Relaxed surfaces of DyCsIr4Ge4 (P4/mmm)

Miller indices refer to the conventional cell with roughly a = 4.2 Å, c = 12.3 Å. A slab's termination, or an adsorbate's site, needn't be the most stable one. Unless it was free, the lattice is the bulk crystal's, which may come from another functional.

A (001) slab (2 Cs, 2 Dy, 8 Ge and 8 Ir atoms), relaxed in r2SCAN:
20
Lattice="5.8871 0 0 0 5.8871 0 0 0 28.711" pbc="T T F"
Cs 2.944 0 8.517
Ge 0 0 10.557
Ge 2.944 2.944 10.557
Ir 1.465 1.478 11.899
Ir 4.422 1.478 11.899
Ir 1.465 4.409 11.899
Ir 4.422 4.409 11.899
Ge 2.944 0 13.104
Ge 0 2.944 13.133
Dy 0 0 14.356
Dy 2.944 2.944 14.356
Ge 2.944 0 15.578
Ge 0 2.944 15.607
Ir 1.478 1.465 16.812
Ir 4.409 1.465 16.812
Ir 1.478 4.422 16.812
Ir 4.409 4.422 16.812
Ge 0 0 18.154
Ge 2.944 2.944 18.154
Cs 0 2.944 20.194

A (112) slab (4 Cs, 4 Dy, 16 Ge and 16 Ir atoms), relaxed in r2SCAN:
40
Lattice="5.8871 0 0 0 13.6643 0 0 0 26.3884" pbc="T T F"
Ge 0 3.103 8.212
Ge 0 11.375 8.4
Cs 2.944 5.714 8.614
Ir 1.658 1.652 9.118
Ir 4.229 1.652 9.118
Dy 2.944 12.541 9.296
Ir 1.466 9.869 9.59
Ir 4.421 9.869 9.59
Ge 0 13.616 9.6
Ge 0 7.945 10.118
Ge 2.944 2.256 11.087
Ge 2.944 10.074 11.461
Ir 1.42 0.314 11.617
Ir 4.467 0.314 11.617
Cs 0 4.389 11.734
Dy 0 11.158 11.683
Ir 1.482 8.251 12.059
Ir 4.405 8.251 12.059
Ge 2.944 12.323 12.485
Ge 2.944 6.434 12.823
Ge 0 0.889 13.565
Ge 0 8.664 13.904
Ir 1.462 12.736 14.33
Ir 4.425 12.736 14.33
Cs 2.944 2.935 14.655
Dy 2.944 9.83 14.705
Ir 1.524 7.009 14.772
Ir 4.363 7.009 14.772
Ge 0 10.914 14.928
Ge 0 5.067 15.302
Ge 2.944 13.042 16.271
Ge 2.944 7.371 16.788
Ir 1.478 11.119 16.798
Ir 4.409 11.119 16.798
Dy 0 8.447 17.092
Ir 1.286 5.671 17.271
Ir 4.601 5.671 17.271
Cs 0 1.609 17.775
Ge 2.944 9.613 17.988
Ge 2.944 4.22 18.176

A (101) slab (3 Cs, 3 Dy, 12 Ge and 12 Ir atoms), relaxed in r2SCAN with the first 12 atoms held:
30
Lattice="4.1628 0 0 0 13.0147 0 0 0 28.2423" pbc="T T F"
Ge 0 6.753 12.134
Ir 0 0.334 12.164
Ir 2.081 8.021 12.562
Cs 2.081 3.844 13.349
Dy 0 10.352 13.349
Ir 2.081 12.683 14.136
Ir 0 7.355 14.534
Ge 0 0.936 14.564
Ge 2.081 8.512 14.925
Ge 2.081 10.86 15.717
Ge 0 5.421 16.078
Ir 0 12.017 16.108
Ge 0 9.193 7.862
Ir 2.081 9.428 8.741
Cs 2.081 5.559 9.185
Dy 0 11.955 9.383
Ge 0 1.985 10.034
Ir 2.081 0.867 10.195
Ir 0 8.783 10.618
Ge 2.081 9.867 11.065
Ge 2.081 12.187 11.829
Ir 2.081 6.696 16.516
Dy 0 8.89 17.602
Cs 2.081 2.591 17.715
Ir 2.081 11.263 18.076
Ir 0 6.159 18.347
Ge 0 12.542 18.487
Ge 2.081 6.979 19.137
Ir 0 10.565 19.833
Ge 2.081 9.423 19.964

A (102) slab (6 Cs, 6 Dy, 24 Ge and 24 Ir atoms), relaxed in r2SCAN:
60
Lattice="8.3256 0 0 0 14.8785 0 0 0 26.7302" pbc="T T F"
Dy 0 0.74 8.736
Ir 4.163 11.965 8.873
Ir 0 12.127 8.878
Ge 2.13 13.078 8.973
Ge 6.196 13.078 8.973
Ge 4.163 2.593 9.267
Ge 0 9.725 9.442
Ge 4.163 9.644 9.457
Cs 2.069 6.521 9.622
Cs 6.257 6.521 9.622
Ir 2.009 2.222 9.987
Ir 6.317 2.222 9.987
Ir 2.068 10.742 10.24
Ir 6.258 10.742 10.24
Ge 0 3.376 10.386
Ge 2.098 14.852 10.8
Ge 6.227 14.852 10.8
Ir 4.163 0.956 11.516
Dy 4.163 12.702 11.522
Ir 0 1.018 11.56
Dy 0 12.648 11.561
Ir 0 9.429 11.903
Ir 4.163 9.447 11.884
Ge 2.079 10.396 12.625
Ge 6.247 10.396 12.625
Ge 4.163 7.131 12.711
Ge 0 7.089 12.767
Ir 2.085 14.62 13.213
Ir 6.241 14.62 13.213
Cs 2.081 3.945 13.365
Cs 6.244 3.945 13.365
Ir 2.078 8.148 13.517
Ir 6.248 8.148 13.517
Ge 0 0.759 14.02
Ge 4.163 0.802 13.963
Ge 2.084 12.373 14.105
Ge 6.242 12.373 14.105
Ir 0 13.322 14.847
Ir 4.163 13.34 14.828
Ir 0 6.935 15.215
Ir 4.163 6.873 15.17
Dy 0 10.067 15.208
Dy 4.163 10.121 15.17
Ge 2.064 7.917 15.93
Ge 6.261 7.917 15.93
Ge 4.163 4.514 16.344
Ir 2.095 12.027 16.49
Ir 6.231 12.027 16.49
Ir 2.154 5.669 16.743
Ir 6.172 5.669 16.743
Cs 2.094 1.37 17.108
Cs 6.231 1.37 17.108
Ge 4.163 13.044 17.288
Ge 0 13.125 17.273
Ge 0 5.297 17.463
Ge 2.033 9.69 17.757
Ge 6.293 9.69 17.757
Ir 4.163 10.641 17.852
Ir 0 10.804 17.857
Dy 4.163 7.151 17.994

A (201) slab (10 Cs, 10 Dy, 40 Ge and 40 Ir atoms), relaxed in r2SCAN with the first 38 atoms held:
100
Lattice="8.3256 0 0 0 25.0109 0 0 0 26.6419" pbc="T T F"
Ge 2.081 0.182 11.475
Ge 6.244 0.182 11.475
Ir 0 1.387 11.678
Ir 4.163 1.387 11.678
Ir 2.081 13.892 11.678
Ir 6.244 13.892 11.678
Ge 0 15.212 11.901
Ge 4.163 15.212 11.901
Cs 2.081 5.04 12.295
Cs 6.244 5.04 12.295
Ge 0 19.879 12.689
Ge 4.163 19.879 12.689
Ir 0 8.694 12.911
Ir 4.163 8.694 12.911
Ir 2.081 21.199 12.911
Ir 6.244 21.199 12.911
Ge 2.081 9.898 13.115
Ge 6.244 9.898 13.115
Dy 0 23.625 13.321
Dy 4.163 23.625 13.321
Ge 2.081 12.341 13.527
Ge 6.244 12.341 13.527
Ir 2.081 1.04 13.73
Ir 6.244 1.04 13.73
Ir 0 13.546 13.73
Ir 4.163 13.546 13.73
Ge 0 2.36 13.953
Ge 4.163 2.36 13.953
Cs 2.081 17.199 14.347
Cs 6.244 17.199 14.347
Ge 0 7.027 14.741
Ge 4.163 7.027 14.741
Ir 2.081 8.347 14.964
Ir 6.244 8.347 14.964
Ir 0 20.853 14.964
Ir 4.163 20.853 14.964
Ge 2.081 22.057 15.167
Ge 6.244 22.057 15.167
Cs 2.081 5.966 7.942
Ge 0 21.58 8.086
Ge 4.163 21.58 8.086
Ge 2.081 10.622 8.74
Ge 6.244 10.619 8.717
Ir 2.081 21.974 8.918
Ir 6.244 21.978 8.917
Ir 0.001 9.507 9.019
Ir 4.162 9.507 9.019
Dy 0.001 24.554 9.124
Dy 4.162 24.554 9.124
Ge 2.081 13.147 9.17
Ge 6.244 13.145 9.161
Ge 4.165 2.665 9.329
Ge 8.323 2.665 9.329
Ir 2.081 1.596 9.617
Ir 6.244 1.596 9.624
Ir 4.165 14.103 9.787
Ir 8.323 14.103 9.787
Cs 2.081 18.156 9.88
Cs 6.244 18.168 9.872
Ge 4.17 7.761 10.664
Ge 8.318 7.761 10.664
Ir 6.244 9.103 10.846
Ir 2.081 9.086 10.852
Ir 0 21.633 10.865
Ir 4.163 21.633 10.865
Dy 4.164 11.525 10.997
Dy 8.324 11.525 10.997
Ge 2.081 22.779 11.139
Ge 6.244 22.779 11.139
Ge 2.081 24.471 15.503
Ge 6.244 24.471 15.503
Dy 0.001 10.715 15.645
Dy 4.161 10.715 15.645
Ir 0 0.606 15.777
Ir 4.163 0.606 15.777
Ir 2.081 13.137 15.796
Ir 6.244 13.153 15.789
Ge 0.007 14.479 15.978
Ge 4.155 14.479 15.978
Cs 2.081 4.072 16.77
Cs 6.244 4.084 16.762
Ir 0.002 8.136 16.855
Ir 4.161 8.136 16.855
Ir 2.081 20.643 17.018
Ir 6.244 20.643 17.025
Ge 0.002 19.575 17.313
Ge 4.161 19.575 17.313
Ge 2.081 9.095 17.481
Ge 6.244 9.093 17.472
Dy -0.001 22.696 17.518
Dy 4.164 22.696 17.518
Ir 4.164 12.733 17.623
Ir 8.325 12.733 17.623
Ir 2.081 0.262 17.725
Ir 6.244 0.266 17.724
Ge 2.081 11.62 17.925
Ge 6.244 11.617 17.902
Ge 0 0.66 18.555
Ge 4.163 0.66 18.555
Cs 6.244 16.274 18.7

A (314) slab (9 Cs, 9 Dy, 36 Ge and 36 Ir atoms), relaxed in r2SCAN:
90
Lattice="13.164 0 0 -2.6328 13.4082 0 0 0 27.7646" pbc="T T F"
Ge 9.366 12.81 8.072
Ir -1.56 12.292 8.439
Ge 10.566 4.832 8.547
Cs 0.372 7.743 8.537
Ir -0.474 3.816 8.937
Dy 1.33 1.439 9.231
Ge 2.587 11.131 9.298
Ge 4.039 3.249 9.417
Ir 7.487 12.907 9.446
Ge 5.198 13.333 9.35
Ge 6.55 5.425 9.746
Ir 0.661 12.386 9.679
Cs 9.24 8.506 9.828
Dy 10.587 2.114 9.946
Ir 8.669 4.401 9.921
Ir 1.988 4.347 10.083
Ir 9.987 12.916 10.642
Ge -1.25 11.379 10.708
Ir 3.317 12.961 10.666
Ge 4.021 1.011 10.765
Dy 6.694 2.577 11.145
Ir 4.608 4.998 11.07
Ir 11.232 4.994 11.061
Cs 5.26 9.188 11.137
Ge 0.026 3.608 11.214
Ge 2.649 6.468 11.169
Ge 7.925 12.032 11.677
Ir 8.528 0.031 11.78
Ir 2.078 0.063 11.992
Ge 0.045 1.315 12.113
Ge 9.243 4.188 12.197
Ir 7.216 5.517 12.206
Ir 0.666 5.639 12.346
Ge -1.317 7.073 12.278
Dy 2.741 3.121 12.603
Cs 1.346 9.773 12.718
Ge 3.953 12.5 12.986
Ir 11.195 0.514 13.095
Ir 4.616 0.57 13.112
Ge 9.219 1.908 13.119
Ge 5.26 4.74 13.383
Ir 9.843 6.181 13.36
Ge 7.82 7.595 13.412
Ir 3.289 6.122 13.528
Dy 11.848 3.619 13.882
Cs 10.531 10.323 13.882
Ir 7.242 1.115 14.236
Ir 0.688 1.056 14.404
Ge 5.271 2.497 14.381
Ge 0.078 13.05 14.352
Ge 1.312 5.33 14.646
Ir -0.664 6.724 14.67
Ir 5.915 6.668 14.653
Ge 3.946 8.146 14.779
Cs 6.553 10.873 15.047
Dy 7.791 4.116 15.162
Ir 9.865 1.598 15.418
Ge 11.849 0.165 15.487
Ir 3.315 1.721 15.559
Ge 1.288 3.05 15.567
Ge 10.486 5.923 15.651
Ir 8.453 7.175 15.773
Ir 2.003 7.207 15.985
Ge -0.027 8.613 16.087
Ge 7.882 0.769 16.596
Ge 10.505 3.629 16.551
Dy 3.838 4.661 16.619
Cs 2.638 11.458 16.628
Ir 5.923 2.24 16.695
Ir 12.463 2.244 16.704
Ge 6.51 6.227 17
Ir 4.582 7.685 17.099
Ir 11.075 7.73 17.123
Ge 9.148 9.266 17.056
Ir 8.543 2.89 17.682
Ir 1.862 2.836 17.843
Dy -0.055 5.124 17.819
Cs -1.341 12.14 17.937
Ge 3.981 1.813 18.018
Ir 7.238 8.26 18.086
Ge 6.493 3.989 18.348
Ir 0.411 7.738 18.319
Ge 2.7 7.312 18.414
Dy 9.201 5.799 18.533
Ge 5.312 9.515 18.467
Ir 11.005 3.421 18.827
Ge -0.035 2.406 19.217
Cs 7.526 12.903 19.228
Ir 9.458 8.354 19.326
Ge -1.468 7.836 19.692

A (113) slab (10 Cs, 10 Dy, 40 Ge and 40 Ir atoms), relaxed in r2SCAN:
100
Lattice="11.7742 0 0 2.9436 15.1669 0 0 0 28.3459" pbc="T T F"
Cs 11.775 6.615 6.49
Ge 2.965 9.28 8.319
Ge 8.809 9.279 8.321
Ge 2.946 14.514 9.149
Ge 8.828 14.508 9.152
Ir 1.533 7.575 9.299
Ir 4.386 7.568 9.305
Ir 7.388 7.567 9.305
Ir 10.242 7.574 9.3
Dy 5.886 10.206 9.458
Dy 11.775 10.218 9.501
Ge 2.951 5.596 9.59
Ge 8.823 5.595 9.59
Ir 4.596 12.942 9.829
Ir 7.176 12.939 9.829
Ir 10.486 12.941 9.827
Ir 13.065 12.944 9.827
Ge 2.943 11.177 10.022
Ge 8.832 11.176 10.022
Cs 2.958 1.726 10.061
Cs 8.817 1.725 10.061
Ge 5.887 7.389 11.147
Ge 11.774 7.398 11.133
Ir 1.473 5.535 11.564
Ir 4.413 5.522 11.566
Ir 7.361 5.522 11.566
Ir 10.302 5.535 11.564
Dy 2.96 8.405 11.634
Dy 8.814 8.404 11.635
Ge 5.887 3.559 11.894
Ge 11.774 3.565 11.881
Ge 5.886 13.189 11.872
Ge 11.775 13.189 11.873
Ir 4.369 11.189 12.061
Ir 7.405 11.189 12.061
Ir 10.254 11.193 12.064
Ir 13.295 11.193 12.064
Ge 5.887 9.399 12.611
Ge 11.774 9.4 12.604
Cs 2.944 15.117 12.873
Cs 8.83 15.114 12.878
Ge 2.944 5.592 13.476
Ge 8.831 5.592 13.476
Ir 1.484 3.709 13.841
Ir 10.29 3.709 13.841
Ir 4.4 3.707 13.851
Ir 7.374 3.707 13.851
Ge 2.948 11.419 14.073
Ge 8.826 11.419 14.073
Dy 5.887 6.594 14.178
Dy 11.774 6.601 14.168
Ge 2.939 1.777 14.273
Ge 8.835 1.777 14.273
Ir 4.403 9.487 14.505
Ir 7.371 9.487 14.505
Ir 10.287 9.488 14.495
Ir 13.261 9.489 14.495
Ge 2.944 7.603 14.87
Ge 8.831 7.603 14.87
Cs 5.887 13.245 15.473
Cs 11.774 13.249 15.468
Ge 5.887 3.795 15.741
Ge 11.774 3.797 15.734
Ir 1.518 2.007 16.285
Ir 4.366 2.003 16.281
Ir 7.408 2.003 16.282
Ir 10.256 2.007 16.285
Ge 0.001 0.007 16.474
Ge 5.886 0.006 16.473
Ge 5.887 9.631 16.465
Ge 11.774 9.636 16.451
Dy 2.927 4.791 16.712
Dy 8.847 4.791 16.711
Ir 4.415 7.661 16.781
Ir 7.36 7.661 16.782
Ir 10.301 7.674 16.78
Ir 13.248 7.674 16.78
Ge 5.887 5.798 17.213
Ge 11.774 5.806 17.198
Ge 2.945 2.018 18.324
Ge 8.83 2.02 18.324
Cs 2.929 11.469 18.285
Cs 8.845 11.47 18.285
Ir 1.292 0.254 18.517
Ir 4.596 0.251 18.519
Ir 7.176 0.255 18.519
Ir 10.485 0.257 18.517
Dy 5.886 2.977 18.844
Ge 2.936 7.6 18.756
Ge 8.838 7.601 18.756
Dy 11.775 2.989 18.888
Ir 1.501 5.628 19.041
Ir 4.355 5.621 19.046
Ir 7.419 5.621 19.046
Ir 10.273 5.629 19.041
Ge 5.885 13.848 19.196
Ge 11.776 13.855 19.194
Ge 2.922 3.916 20.026
Ge 8.852 3.917 20.025
Cs 5.887 6.58 21.856

A (213) slab (7 Cs, 7 Dy, 28 Ge and 28 Ir atoms), relaxed in r2SCAN:
70
Lattice="9.3083 0 0 -1.8617 13.5369 0 0 0 27.9165" pbc="T T F"
Cs 1.188 7.87 8.382
Ir -0.497 12.408 8.383
Ge 6.524 12.982 8.372
Ge 3.704 11.005 8.702
Ge 4.725 3.052 8.818
Ge 7.447 5.128 8.82
Ir 0.161 3.86 8.935
Dy 1.903 1.404 9.028
Ir 1.899 12.369 9.288
Ir 2.825 4.257 9.721
Ir 4.74 12.813 9.898
Ge 4.758 0.829 10.205
Dy 7.573 2.244 10.225
Cs 6.538 8.942 10.161
Ir 5.612 4.799 10.33
Ge 3.735 6.369 10.628
Ge 0.047 11.553 10.595
Ir 7.448 13.216 10.727
Ge 0.954 3.716 11.119
Ir 8.353 5.214 11.184
Ir 2.88 0.067 11.691
Ge 0.958 1.444 12.067
Dy 3.803 3.053 12.115
Ir 1.869 5.697 12.104
Ge 5.589 12.369 12.147
Cs 2.815 9.778 12.208
Ge -0.021 7.244 12.296
Ir 5.583 0.412 12.486
Ge 6.497 4.533 12.568
Ir 4.646 6.044 12.899
Ir 8.371 0.787 13.344
Ge 6.514 2.31 13.609
Ir 7.403 6.476 13.66
Ge 1.904 13.144 13.941
Dy 0 3.84 13.958
Ge 5.543 8.073 13.975
Cs -0.931 10.609 13.958
Ir 1.905 1.205 14.256
Ge 2.794 5.371 14.307
Ir 0.937 6.894 14.573
Ir 4.662 1.636 15.018
Ge 2.811 3.148 15.348
Ir 3.726 7.269 15.431
Ge 0.021 0.437 15.621
Cs 4.632 11.44 15.709
Ir 7.439 1.984 15.812
Dy 5.505 4.628 15.802
Ge 8.351 6.236 15.849
Ge 1.857 8.848 15.77
Ir 6.428 7.613 16.225
Ir 0.955 2.467 16.732
Ge 8.354 3.964 16.797
Ir -0.002 8.002 17.19
Ge 5.573 1.312 17.289
Ge 7.399 9.665 17.321
Ir 3.697 2.882 17.587
Dy 1.736 5.437 17.692
Ge 4.551 6.852 17.712
Cs 0.908 12.275 17.756
Ir 2.707 8.405 18.018
Ir 6.483 3.423 18.196
Ir 5.548 8.849 18.628
Dy 7.405 6.277 18.888
Ir -0.161 3.821 18.981
Ge 1.862 2.553 19.097
Ge 4.583 4.629 19.099
Ge 3.743 10.213 19.215
Ge 0.922 8.236 19.545
Ir 7.943 8.809 19.534
Cs 6.259 13.348 19.535

A (211) slab (6 Cs, 6 Dy, 24 Ge and 24 Ir atoms), relaxed in r2SCAN:
60
Lattice="9.3083 0 0 -3.7233 12.4708 0 0 0 27.055" pbc="T T F"
Ge 2.054 3.643 8.149
Ge 4.553 11.854 8.165
Ir 7.278 1.617 8.409
Cs 4.942 6.504 8.496
Ir 0.123 10.698 8.642
Dy 1.88 0.199 8.896
Ge -1.837 9.51 9.243
Ir 0.271 2.703 9.31
Ge 5.031 2.148 9.378
Ir 2.794 10.853 9.416
Ge 7.45 3.846 9.773
Ir 5.604 10.776 10.133
Ge 0.971 12.207 10.224
Ir 2.983 3.129 10.31
Cs 0.857 6.927 10.314
Dy 7.493 0.747 10.865
Ge 3.684 9.552 11.245
Ir -0.892 10.833 11.185
Ir 5.621 3.434 11.343
Ge 1.054 2.156 11.484
Ge -2.763 12.146 11.911
Ge 3.735 4.859 11.959
Ir -0.902 3.438 12.123
Ir 1.833 10.938 12.143
Dy 3.78 1.2 12.609
Cs 6.531 7.363 12.554
Ir 4.65 11.091 12.969
Ir 1.879 3.723 13.099
Ge 6.537 2.51 13.336
Ge 0.006 9.833 13.305
Ge 2.771 12.462 13.719
Ge -0.006 5.139 13.75
Ir -1.879 11.249 13.956
Ir 4.659 3.881 14.086
Dy -0.057 1.301 14.446
Cs 2.777 7.609 14.501
Ir 7.475 4.034 14.912
Ir 0.902 11.534 14.932
Ge 2.763 2.826 15.144
Ge 5.573 10.113 15.096
Ge 2.669 0.345 15.571
Ir 3.687 11.538 15.712
Ge 5.624 5.42 15.81
Ir 0.892 4.139 15.87
Dy 5.538 1.754 16.19
Cs -0.857 8.045 16.741
Ir -2.983 11.843 16.746
Ge 8.337 2.765 16.831
Ir 3.704 4.196 16.922
Ge 1.858 11.126 17.282
Ir 6.514 4.119 17.639
Ge 8.001 0.353 17.677
Ir -0.271 12.269 17.745
Ge 1.837 5.462 17.812
Dy 1.843 2.302 18.159
Ir -0.123 4.274 18.413
Ir 5.754 0.884 18.646
Cs 4.366 8.468 18.559
Ge 4.755 3.118 18.89
Ge -2.054 11.329 18.906

A (113) slab (5 Cs, 5 Dy, 20 Ge and 20 Ir atoms), relaxed in r2SCAN with the first 16 atoms held:
50
Lattice="5.8871 0 0 2.9436 15.1669 0 0 0 27.8705" pbc="T T F"
Ge 5.887 3.509 11.961
Ir 4.415 11.169 12.016
Ir 7.359 11.169 12.016
Ge 5.887 9.319 12.501
Cs 2.944 15.038 12.976
Ge 2.944 5.591 13.452
Ir 1.472 3.741 13.937
Ir 4.415 3.741 13.937
Ge 2.944 11.4 13.992
Dy 5.887 6.598 14.173
Ge 2.944 1.795 14.354
Ir 4.415 9.455 14.409
Ir 7.359 9.455 14.409
Ge 2.944 7.605 14.894
Cs 5.887 13.324 15.37
Ge 5.887 3.877 15.845
Cs 5.887 5.681 7.038
Ge 2.944 9.301 8.178
Ge 2.944 14.502 9.143
Ir 1.556 7.58 9.252
Ir 4.332 7.58 9.252
Dy 5.887 10.183 9.366
Ge 2.944 5.568 9.596
Ir 4.594 12.913 9.781
Ir 7.181 12.913 9.781
Ge 2.944 11.135 10.005
Cs 2.944 1.661 10.242
Ge 5.887 7.324 11.052
Ir 1.465 5.475 11.566
Ir 4.423 5.475 11.566
Dy 2.944 8.377 11.619
Ge 5.887 13.193 11.814
Ir 1.516 2.074 16.363
Ir 4.371 2.074 16.363
Ge 5.887 9.683 16.373
Ge 5.887 0.066 16.55
Dy 2.944 4.866 16.775
Ir 4.411 7.742 16.796
Ir 7.364 7.742 16.796
Ge 5.887 5.894 17.239
Ge 2.944 2.085 18.397
Cs 2.944 11.522 18.394
Ir 1.286 0.328 18.592
Ir 4.601 0.328 18.592
Ge 2.944 7.717 18.778
Dy 5.887 3.082 18.934
Ir 1.498 5.755 19.076
Ir 4.389 5.755 19.076
Ge 5.887 13.904 19.199
Ge 2.944 4.06 19.995
